Relaxed structures from a DFT study of the reaction (CH3)2NNH2* → CH3N(CH2)NH2* + H* on Mo(110) precovered with 1.8 CH2CHCHCH2 per nm²

They can include metastable forms and reference structures, such as a clean host or a free molecule. Learned potentials proposed many of the starting structures, and made any amorphous part.

A slab (C8H12Mo64), relaxed in rev-vdW-DF2 with the first 32 atoms held:
84
Lattice="10.9074 0 0 -3.6358 10.2836 0 0 0 25" pbc="T T F"
Mo 0 0 6
Mo 2.727 0 6
Mo 5.454 0 6
Mo 8.181 0 6
Mo -0.909 2.571 6
Mo 1.818 2.571 6
Mo 4.545 2.571 6
Mo 7.272 2.571 6
Mo -1.818 5.142 6
Mo 0.909 5.142 6
Mo 3.636 5.142 6
Mo 6.363 5.142 6
Mo -2.727 7.713 6
Mo 0 7.713 6
Mo 2.727 7.713 6
Mo 5.454 7.713 6
Mo 0.909 1.285 8.226
Mo 3.636 1.285 8.226
Mo 6.363 1.285 8.226
Mo 9.089 1.285 8.226
Mo 0 3.856 8.226
Mo 2.727 3.856 8.226
Mo 5.454 3.856 8.226
Mo 8.181 3.856 8.226
Mo -0.909 6.427 8.226
Mo 1.818 6.427 8.226
Mo 4.545 6.427 8.226
Mo 7.272 6.427 8.226
Mo -1.818 8.998 8.226
Mo 0.909 8.998 8.226
Mo 3.636 8.998 8.226
Mo 6.363 8.998 8.226
Mo 5.465 0.009 10.421
Mo 9.982 2.568 10.448
Mo 5.429 7.691 10.43
Mo 0.026 0.002 10.465
Mo 1.817 2.6 10.454
Mo 4.552 2.567 10.459
Mo 7.288 2.573 10.471
Mo 0.889 5.138 10.454
Mo 3.633 5.148 10.486
Mo 6.372 5.129 10.458
Mo 9.087 5.14 10.459
Mo -0.003 7.727 10.5
Mo 2.7 7.741 10.457
Mo 8.172 7.702 10.462
Mo -0.884 10.276 10.486
Mo 4.556 10.275 10.476
Mo 0.911 1.342 12.572
Mo 3.696 1.289 12.58
Mo 6.362 1.285 12.596
Mo 9.079 1.294 12.646
Mo 2.792 3.826 12.607
Mo 0.002 3.901 12.63
Mo 5.466 3.861 12.627
Mo 8.19 3.86 12.627
Mo 4.591 6.396 12.57
Mo 7.306 6.387 12.598
Mo -0.989 6.519 12.641
Mo 3.582 9.041 12.604
Mo 1.816 6.391 12.666
Mo 6.343 8.988 12.662
Mo 0.91 8.982 12.783
Mo -1.903 9.09 12.778
C 1.481 4.766 14.342
C 0.527 7.075 14.539
C 5.009 8.868 14.542
C 1.264 0.151 14.583
H 0.465 4.298 14.623
C 6.063 9.897 14.584
H 0.886 1.225 14.654
H -0.514 6.608 14.655
H 3.991 9.3 14.748
H 2.281 4.11 14.782
C 1.606 6.154 14.818
C 7.455 9.463 14.759
H 9.42 0.667 14.858
C 0.589 8.501 14.921
H 5.169 7.956 15.135
H 2.123 0.087 15.258
H 7.63 8.598 15.41
H -0.321 8.87 15.407
H 2.41 6.434 15.505
H 1.478 8.772 15.512
